Relaxed structures from a DFT study of CH3CHCH adsorbed on Si-terminated PtSi(011) (axes b < a < c)

They can include metastable forms and reference structures, such as a clean host or a free molecule. Learned potentials proposed many of the starting structures, and made any amorphous part.

A slab (C3H5Pt48Si48), relaxed in rev-vdW-DF2 with the first 48 atoms held:
104
Lattice="13.2958 0 0 -5.9615 11.8844 0 0 0 25" pbc="T T F"
Si 6.135 1.099 6
Si 12.101 1.52 6
Si 1.321 4.07 6
Si 7.286 4.491 6
Si -3.494 7.041 6
Si 2.472 7.462 6
Si 4.988 10.012 6
Si -2.342 10.433 6
Pt 3.877 0.831 6.859
Pt 8.06 2.352 6.859
Pt -0.938 3.802 6.859
Pt 3.245 5.323 6.859
Pt 7.544 6.773 6.859
Pt -1.569 8.294 6.859
Pt 2.729 9.744 6.859
Pt 6.912 11.265 6.859
Pt 10.164 0.376 7.21
Pt 1.167 1.826 7.21
Pt 5.35 3.347 7.21
Pt 9.648 4.797 7.21
Pt 0.535 6.318 7.21
Pt 4.834 7.768 7.21
Pt -4.279 9.289 7.21
Pt 0.019 10.739 7.21
Si 7.906 0.108 8.069
Si 10.422 2.658 8.069
Si 3.091 3.079 8.069
Si 5.607 5.629 8.069
Si -1.723 6.051 8.069
Si 0.793 8.601 8.069
Si 6.758 9.022 8.069
Si -4.021 11.572 8.069
Si 4.608 0.151 9.099
Si 7.124 2.701 9.099
Si -0.206 3.122 9.099
Si 2.31 5.672 9.099
Si 8.275 6.093 9.099
Si -2.505 8.643 9.099
Si 3.461 9.065 9.099
Si 5.977 11.615 9.099
Pt 0.567 0.984 9.958
Pt 4.866 2.433 9.958
Pt 9.049 3.955 9.958
Pt 0.051 5.405 9.958
Pt 4.234 6.926 9.958
Pt 8.533 8.376 9.958
Pt -0.58 9.897 9.958
Pt 3.719 11.347 9.958
Pt 6.941 0.478 10.27
Pt 11.177 1.97 10.266
Pt 2.141 3.442 10.268
Pt 6.362 4.939 10.264
Pt -2.675 6.416 10.264
Pt 1.546 7.908 10.261
Pt 5.808 9.385 10.26
Pt -3.264 10.882 10.263
Si 2.849 1.297 11.121
Si 8.936 1.652 11.11
Si -1.969 4.274 11.123
Si 4.133 4.607 11.119
Si 6.513 7.242 11.118
Si -0.686 7.582 11.122
Si 1.69 10.215 11.094
Si 7.8 10.551 11.121
Si -0.43 1.221 12.284
Si 5.556 1.627 12.287
Si 8.058 4.202 12.287
Si 0.723 4.603 12.29
Si 3.242 7.151 12.28
Si 9.204 7.59 12.291
Si -1.564 10.131 12.296
Si 4.393 10.548 12.291
Pt 10.526 0.972 13.032
Pt 1.557 2.417 13.045
Pt 5.732 3.941 13.04
Pt 0.914 6.909 13.036
Pt 5.213 8.367 13.049
Pt -3.896 9.9 13.045
Pt 10.035 5.406 13.05
Pt 0.419 11.326 13.104
Pt 3.603 0.424 13.197
Pt 7.848 1.918 13.21
Pt -1.237 3.386 13.197
Pt 3.03 4.861 13.201
Pt 7.245 6.368 13.195
Pt -1.786 7.838 13.207
Pt 2.425 9.33 13.156
Pt 6.693 10.813 13.203
Si 0.157 9.07 14.147
Si 2.675 11.648 14.13
Si 1.311 0.168 14.157
Si 3.831 2.712 14.166
Si 9.78 3.147 14.154
Si -0.994 5.68 14.17
Si 4.969 6.103 14.159
Si 7.485 8.659 14.168
C 2.986 11.31 15.923
H 5.016 11.87 15.947
H 2.138 10.909 16.497
C 4.17 11.488 16.535
C 4.455 11.196 17.97
H 5.264 10.451 18.055
H 10.778 0.217 18.486
H 3.569 10.818 18.497

A slab (C3H5Pt48Si48), relaxed in rev-vdW-DF2 with the first 48 atoms held:
104
Lattice="13.2958 0 0 -5.9615 11.8844 0 0 0 25" pbc="T T F"
Si 6.135 1.099 6
Si 12.101 1.52 6
Si 1.321 4.07 6
Si 7.286 4.491 6
Si -3.494 7.041 6
Si 2.472 7.462 6
Si 4.988 10.012 6
Si -2.342 10.433 6
Pt 3.877 0.831 6.859
Pt 8.06 2.352 6.859
Pt -0.938 3.802 6.859
Pt 3.245 5.323 6.859
Pt 7.544 6.773 6.859
Pt -1.569 8.294 6.859
Pt 2.729 9.744 6.859
Pt 6.912 11.265 6.859
Pt 10.164 0.376 7.21
Pt 1.167 1.826 7.21
Pt 5.35 3.347 7.21
Pt 9.648 4.797 7.21
Pt 0.535 6.318 7.21
Pt 4.834 7.768 7.21
Pt -4.279 9.289 7.21
Pt 0.019 10.739 7.21
Si 7.906 0.108 8.069
Si 10.422 2.658 8.069
Si 3.091 3.079 8.069
Si 5.607 5.629 8.069
Si -1.723 6.051 8.069
Si 0.793 8.601 8.069
Si 6.758 9.022 8.069
Si -4.021 11.572 8.069
Si 4.608 0.151 9.099
Si 7.124 2.701 9.099
Si -0.206 3.122 9.099
Si 2.31 5.672 9.099
Si 8.275 6.093 9.099
Si -2.505 8.643 9.099
Si 3.461 9.065 9.099
Si 5.977 11.615 9.099
Pt 0.567 0.984 9.958
Pt 4.866 2.433 9.958
Pt 9.049 3.955 9.958
Pt 0.051 5.405 9.958
Pt 4.234 6.926 9.958
Pt 8.533 8.376 9.958
Pt -0.58 9.897 9.958
Pt 3.719 11.347 9.958
Pt 6.952 0.475 10.266
Pt 11.175 1.971 10.264
Pt 2.135 3.447 10.263
Pt 6.358 4.943 10.268
Pt -2.68 6.413 10.261
Pt 1.556 7.905 10.27
Pt 5.803 9.387 10.264
Pt -3.271 10.885 10.26
Si 2.84 1.304 11.121
Si 8.944 1.643 11.123
Si -1.97 4.272 11.122
Si 4.123 4.614 11.121
Si 6.506 7.245 11.119
Si -0.682 7.576 11.094
Si 1.711 10.214 11.11
Si 7.794 10.555 11.118
Si -0.436 1.232 12.291
Si 5.525 1.649 12.284
Si 8.03 4.196 12.29
Si 0.702 4.631 12.297
Si 3.204 7.182 12.287
Si 9.18 7.59 12.28
Si -1.597 10.142 12.291
Si 4.384 10.573 12.287
Pt 1.541 2.442 13.045
Pt 5.703 3.962 13.045
Pt 10.006 5.401 13.036
Pt 5.193 8.376 13.04
Pt -3.914 9.897 13.049
Pt 0.39 11.33 13.031
Pt 10.535 0.995 13.05
Pt 0.881 6.939 13.106
Pt 3.57 0.433 13.203
Pt 7.821 1.899 13.197
Pt -1.248 3.404 13.207
Pt 3.004 4.896 13.198
Pt 7.228 6.374 13.201
Pt -1.803 7.837 13.156
Pt 2.436 9.361 13.211
Pt 6.684 10.818 13.195
Si -1.018 5.693 14.148
Si 0.157 9.101 14.131
Si 1.29 0.174 14.168
Si 3.803 2.733 14.157
Si 9.764 3.145 14.17
Si 4.947 6.126 14.166
Si 7.468 8.664 14.159
Si 2.668 11.639 14.154
C -0.289 9.235 15.923
H -0.698 11.301 15.932
H -0.27 8.301 16.501
C -0.662 10.378 16.526
C -1.058 10.512 17.958
H -2.087 10.901 18.035
H -1.001 9.555 18.493
H -0.414 11.245 18.472

A slab (C3H5Pt48Si48), relaxed in rev-vdW-DF2 with the first 48 atoms held:
104
Lattice="13.2958 0 0 -5.9615 11.8844 0 0 0 25" pbc="T T F"
Si 6.135 1.099 6
Si 12.101 1.52 6
Si 1.321 4.07 6
Si 7.286 4.491 6
Si -3.494 7.041 6
Si 2.472 7.462 6
Si 4.988 10.012 6
Si -2.342 10.433 6
Pt 3.877 0.831 6.859
Pt 8.06 2.352 6.859
Pt -0.938 3.802 6.859
Pt 3.245 5.323 6.859
Pt 7.544 6.773 6.859
Pt -1.569 8.294 6.859
Pt 2.729 9.744 6.859
Pt 6.912 11.265 6.859
Pt 10.164 0.376 7.21
Pt 1.167 1.826 7.21
Pt 5.35 3.347 7.21
Pt 9.648 4.797 7.21
Pt 0.535 6.318 7.21
Pt 4.834 7.768 7.21
Pt -4.279 9.289 7.21
Pt 0.019 10.739 7.21
Si 7.906 0.108 8.069
Si 10.422 2.658 8.069
Si 3.091 3.079 8.069
Si 5.607 5.629 8.069
Si -1.723 6.051 8.069
Si 0.793 8.601 8.069
Si 6.758 9.022 8.069
Si -4.021 11.572 8.069
Si 4.608 0.151 9.099
Si 7.124 2.701 9.099
Si -0.206 3.122 9.099
Si 2.31 5.672 9.099
Si 8.275 6.093 9.099
Si -2.505 8.643 9.099
Si 3.461 9.065 9.099
Si 5.977 11.615 9.099
Pt 0.567 0.984 9.958
Pt 4.866 2.433 9.958
Pt 9.049 3.955 9.958
Pt 0.051 5.405 9.958
Pt 4.234 6.926 9.958
Pt 8.533 8.376 9.958
Pt -0.58 9.897 9.958
Pt 3.719 11.347 9.958
Pt 6.942 0.48 10.27
Pt 11.177 1.971 10.259
Pt 2.141 3.442 10.268
Pt 6.362 4.939 10.264
Pt -2.675 6.415 10.265
Pt 1.547 7.911 10.265
Pt 5.808 9.384 10.261
Pt -3.265 10.882 10.264
Si 2.85 1.297 11.121
Si 8.94 1.65 11.114
Si -1.967 4.273 11.121
Si 4.134 4.606 11.119
Si 6.513 7.242 11.119
Si -0.686 7.582 11.122
Si 1.689 10.217 11.093
Si 7.799 10.55 11.121
Si -0.428 1.221 12.285
Si 5.557 1.624 12.288
Si 8.058 4.196 12.288
Si 0.727 4.604 12.289
Si 3.246 7.149 12.28
Si 9.204 7.587 12.292
Si -1.564 10.127 12.296
Si 4.395 10.551 12.293
Pt 10.533 0.98 13.024
Pt 1.559 2.417 13.046
Pt 5.735 3.935 13.041
Pt 0.92 6.911 13.034
Pt -3.897 9.896 13.043
Pt 10.034 5.401 13.052
Pt 5.212 8.368 13.051
Pt 0.414 11.32 13.101
Pt 3.601 0.422 13.198
Pt 7.852 1.906 13.217
Pt -1.231 3.39 13.197
Pt 3.033 4.86 13.201
Pt 7.244 6.365 13.196
Pt -1.786 7.833 13.205
Pt 2.426 9.331 13.16
Pt 6.695 10.812 13.204
Si 9.783 3.139 14.145
Si 2.674 11.631 14.135
Si 1.31 0.166 14.153
Si 3.832 2.709 14.167
Si -0.988 5.683 14.17
Si 4.971 6.099 14.165
Si 7.485 8.656 14.167
Si 0.156 9.065 14.153
H 3.487 9.387 15.922
C 3.118 11.463 15.926
H 9.092 0.509 16.51
C 3.477 10.31 16.518
C 3.899 10.164 17.941
H 4.924 9.76 17.996
H 3.255 9.44 18.467
H 3.868 11.12 18.48

A slab (C3H5Pt48Si48), relaxed in rev-vdW-DF2 with the first 48 atoms held:
104
Lattice="13.2958 0 0 -5.9615 11.8844 0 0 0 25" pbc="T T F"
Si 6.135 1.099 6
Si 12.101 1.52 6
Si 1.321 4.07 6
Si 7.286 4.491 6
Si -3.494 7.041 6
Si 2.472 7.462 6
Si 4.988 10.012 6
Si -2.342 10.433 6
Pt 3.877 0.831 6.859
Pt 8.06 2.352 6.859
Pt -0.938 3.802 6.859
Pt 3.245 5.323 6.859
Pt 7.544 6.773 6.859
Pt -1.569 8.294 6.859
Pt 2.729 9.744 6.859
Pt 6.912 11.265 6.859
Pt 10.164 0.376 7.21
Pt 1.167 1.826 7.21
Pt 5.35 3.347 7.21
Pt 9.648 4.797 7.21
Pt 0.535 6.318 7.21
Pt 4.834 7.768 7.21
Pt -4.279 9.289 7.21
Pt 0.019 10.739 7.21
Si 7.906 0.108 8.069
Si 10.422 2.658 8.069
Si 3.091 3.079 8.069
Si 5.607 5.629 8.069
Si -1.723 6.051 8.069
Si 0.793 8.601 8.069
Si 6.758 9.022 8.069
Si -4.021 11.572 8.069
Si 4.608 0.151 9.099
Si 7.124 2.701 9.099
Si -0.206 3.122 9.099
Si 2.31 5.672 9.099
Si 8.275 6.093 9.099
Si -2.505 8.643 9.099
Si 3.461 9.065 9.099
Si 5.977 11.615 9.099
Pt 0.567 0.984 9.958
Pt 4.866 2.433 9.958
Pt 9.049 3.955 9.958
Pt 0.051 5.405 9.958
Pt 4.234 6.926 9.958
Pt 8.533 8.376 9.958
Pt -0.58 9.897 9.958
Pt 3.719 11.347 9.958
Pt 6.955 0.471 10.267
Pt 11.176 1.968 10.264
Pt 2.139 3.445 10.265
Pt 6.36 4.937 10.261
Pt -2.673 6.414 10.261
Pt 1.549 7.911 10.264
Pt 5.795 9.392 10.271
Pt -3.265 10.884 10.265
Si 2.847 1.303 11.122
Si 8.947 1.636 11.119
Si -1.969 4.271 11.119
Si 4.13 4.611 11.122
Si 6.505 7.243 11.094
Si -0.683 7.581 11.122
Si 1.701 10.211 11.121
Si 7.791 10.564 11.11
Si -0.424 1.232 12.286
Si 5.54 1.634 12.29
Si 8.058 4.18 12.28
Si 0.723 4.618 12.29
Si 3.249 7.16 12.295
Si 9.21 7.58 12.292
Si -1.576 10.135 12.285
Si 4.408 10.541 12.287
Pt 10.547 0.969 13.041
Pt 5.731 3.941 13.036
Pt 0.917 6.928 13.044
Pt -3.915 9.888 13.035
Pt 0.411 11.332 13.045
Pt 1.553 2.434 13.051
Pt 10.027 5.398 13.052
Pt 5.23 8.354 13.103
Pt 3.579 0.417 13.196
Pt 7.846 1.89 13.202
Pt -1.237 3.397 13.196
Pt 3.027 4.865 13.205
Pt 7.243 6.361 13.157
Pt -1.788 7.844 13.207
Pt 2.455 9.337 13.198
Pt 6.701 10.832 13.208
Si 4.967 6.098 14.146
Si 7.489 8.675 14.121
Si 1.299 0.175 14.152
Si 3.822 2.71 14.169
Si 9.783 3.131 14.16
Si -0.996 5.688 14.166
Si 0.164 9.084 14.156
Si 2.684 11.624 14.17
C 7.811 8.388 15.924
H 8.841 8.172 16.236
H 5.805 8.654 16.515
C 6.832 8.439 16.844
C 7.013 8.22 18.309
H 8.06 8.009 18.564
H 6.389 7.378 18.652
H 6.68 9.103 18.879

A slab (C3H5Pt48Si48), relaxed in rev-vdW-DF2 with the first 48 atoms held:
104
Lattice="13.2958 0 0 -5.9615 11.8844 0 0 0 25" pbc="T T F"
Si 6.135 1.099 6
Si 12.101 1.52 6
Si 1.321 4.07 6
Si 7.286 4.491 6
Si -3.494 7.041 6
Si 2.472 7.462 6
Si 4.988 10.012 6
Si -2.342 10.433 6
Pt 3.877 0.831 6.859
Pt 8.06 2.352 6.859
Pt -0.938 3.802 6.859
Pt 3.245 5.323 6.859
Pt 7.544 6.773 6.859
Pt -1.569 8.294 6.859
Pt 2.729 9.744 6.859
Pt 6.912 11.265 6.859
Pt 10.164 0.376 7.21
Pt 1.167 1.826 7.21
Pt 5.35 3.347 7.21
Pt 9.648 4.797 7.21
Pt 0.535 6.318 7.21
Pt 4.834 7.768 7.21
Pt -4.279 9.289 7.21
Pt 0.019 10.739 7.21
Si 7.906 0.108 8.069
Si 10.422 2.658 8.069
Si 3.091 3.079 8.069
Si 5.607 5.629 8.069
Si -1.723 6.051 8.069
Si 0.793 8.601 8.069
Si 6.758 9.022 8.069
Si -4.021 11.572 8.069
Si 4.608 0.151 9.099
Si 7.124 2.701 9.099
Si -0.206 3.122 9.099
Si 2.31 5.672 9.099
Si 8.275 6.093 9.099
Si -2.505 8.643 9.099
Si 3.461 9.065 9.099
Si 5.977 11.615 9.099
Pt 0.567 0.984 9.958
Pt 4.866 2.433 9.958
Pt 9.049 3.955 9.958
Pt 0.051 5.405 9.958
Pt 4.234 6.926 9.958
Pt 8.533 8.376 9.958
Pt -0.58 9.897 9.958
Pt 3.719 11.347 9.958
Pt 6.942 0.478 10.271
Pt 11.178 1.97 10.265
Pt 2.141 3.443 10.267
Pt 6.362 4.939 10.264
Pt -2.675 6.416 10.264
Pt 1.546 7.908 10.261
Pt 5.808 9.385 10.261
Pt -3.265 10.882 10.264
Si 2.848 1.298 11.121
Si 8.938 1.651 11.109
Si -1.968 4.274 11.122
Si 4.133 4.607 11.119
Si 6.513 7.243 11.119
Si -0.685 7.582 11.122
Si 1.691 10.214 11.094
Si 7.799 10.552 11.122
Si -0.429 1.222 12.285
Si 5.555 1.628 12.287
Si 8.058 4.203 12.286
Si 0.726 4.605 12.29
Si 3.244 7.151 12.28
Si 9.204 7.59 12.29
Si -1.566 10.131 12.295
Si 4.396 10.551 12.292
Pt 10.528 0.975 13.034
Pt 1.558 2.419 13.045
Pt 5.733 3.94 13.041
Pt 0.917 6.912 13.036
Pt -3.898 9.899 13.044
Pt 10.034 5.405 13.051
Pt 5.213 8.369 13.052
Pt 0.416 11.325 13.102
Pt 3.603 0.424 13.198
Pt 7.848 1.919 13.208
Pt -1.235 3.388 13.196
Pt 3.031 4.861 13.202
Pt 7.245 6.369 13.196
Pt -1.787 7.837 13.205
Pt 2.429 9.332 13.158
Pt 6.694 10.815 13.207
Si 0.153 9.07 14.146
Si 2.674 11.647 14.121
Si 1.312 0.171 14.156
Si 3.832 2.711 14.17
Si 9.78 3.146 14.152
Si -0.992 5.682 14.169
Si 4.969 6.103 14.16
Si 7.486 8.659 14.166
C 2.994 11.366 15.925
H 4.023 11.15 16.24
H 0.988 11.636 16.511
C 2.013 11.422 16.843
C 2.191 11.21 18.309
H 3.238 11.004 18.568
H 1.569 10.368 18.654
H 7.815 0.21 18.874
